Relaxed structures from a DFT study of Al on Pt's site in Pt (Fm-3m)

They can include metastable forms and reference structures, such as a clean host or a free molecule. Learned potentials proposed many of the starting structures, and made any amorphous part.

A periodic cell (AlPt107, net moment 22.2 μB), relaxed in r2SCAN:
108
Lattice="0 0 11.821 11.821 0 0 0 11.821 0" pbc="T T T"
Pt 0.016 0 0
Pt 3.925 0 0
Al 7.881 0 0
Pt 5.943 1.937 0
Pt 9.818 1.937 0
Pt 1.97 1.978 0
Pt 0.007 3.948 0
Pt 3.933 3.948 0
Pt 7.881 3.956 0
Pt 1.97 5.91 0
Pt 5.903 5.91 0
Pt 9.859 5.91 0
Pt 0.007 7.873 0
Pt 3.933 7.873 0
Pt 7.881 7.865 0
Pt 1.97 9.843 0
Pt 5.943 9.884 0
Pt 9.818 9.884 0
Pt 5.943 0 1.937
Pt 9.818 0 1.937
Pt 7.881 1.937 1.937
Pt 7.881 9.884 1.937
Pt 1.97 0 1.978
Pt 3.954 1.96 1.96
Pt 11.808 1.96 1.96
Pt 1.97 3.937 1.974
Pt 5.921 3.927 1.96
Pt 9.84 3.927 1.96
Pt 3.944 5.91 1.974
Pt 7.881 5.91 1.978
Pt 11.818 5.91 1.974
Pt 1.97 7.884 1.974
Pt 5.921 7.894 1.96
Pt 9.84 7.894 1.96
Pt 3.954 9.861 1.96
Pt 11.808 9.861 1.96
Pt 0.007 0 3.948
Pt 3.933 0 3.948
Pt 1.97 1.974 3.937
Pt 5.921 1.96 3.927
Pt 9.84 1.96 3.927
Pt 3.949 3.932 3.932
Pt 7.881 3.948 3.948
Pt 11.813 3.932 3.932
Pt 1.97 5.91 3.94
Pt 5.906 5.91 3.937
Pt 9.855 5.91 3.937
Pt 3.949 7.889 3.932
Pt 7.881 7.873 3.948
Pt 11.813 7.889 3.932
Pt 1.97 9.847 3.937
Pt 5.921 9.861 3.927
Pt 9.84 9.861 3.927
Pt 7.881 0 3.956
Pt 1.97 0 5.91
Pt 5.903 0 5.91
Pt 9.859 0 5.91
Pt 3.944 1.974 5.91
Pt 7.881 1.978 5.91
Pt 11.818 1.974 5.91
Pt 1.97 3.94 5.91
Pt 5.906 3.937 5.91
Pt 9.855 3.937 5.91
Pt 0 5.91 5.91
Pt 3.94 5.91 5.91
Pt 7.881 5.91 5.91
Pt 1.97 7.881 5.91
Pt 5.906 7.884 5.91
Pt 9.855 7.884 5.91
Pt 3.944 9.847 5.91
Pt 7.881 9.843 5.91
Pt 11.818 9.847 5.91
Pt 0.007 0 7.873
Pt 3.933 0 7.873
Pt 7.881 0 7.865
Pt 1.97 1.974 7.884
Pt 5.921 1.96 7.894
Pt 9.84 1.96 7.894
Pt 3.949 3.932 7.889
Pt 7.881 3.948 7.873
Pt 11.813 3.932 7.889
Pt 1.97 5.91 7.881
Pt 5.906 5.91 7.884
Pt 9.855 5.91 7.884
Pt 3.949 7.889 7.889
Pt 7.881 7.873 7.873
Pt 11.813 7.889 7.889
Pt 1.97 9.847 7.884
Pt 5.921 9.861 7.894
Pt 9.84 9.861 7.894
Pt 1.97 0 9.843
Pt 1.97 3.937 9.847
Pt 3.944 5.91 9.847
Pt 7.881 5.91 9.843
Pt 11.818 5.91 9.847
Pt 1.97 7.884 9.847
Pt 5.943 0 9.884
Pt 9.818 0 9.884
Pt 7.881 1.937 9.884
Pt 3.954 1.96 9.861
Pt 11.808 1.96 9.861
Pt 5.921 3.927 9.861
Pt 9.84 3.927 9.861
Pt 5.921 7.894 9.861
Pt 9.84 7.894 9.861
Pt 3.954 9.861 9.861
Pt 7.881 9.884 9.884
Pt 11.808 9.861 9.861
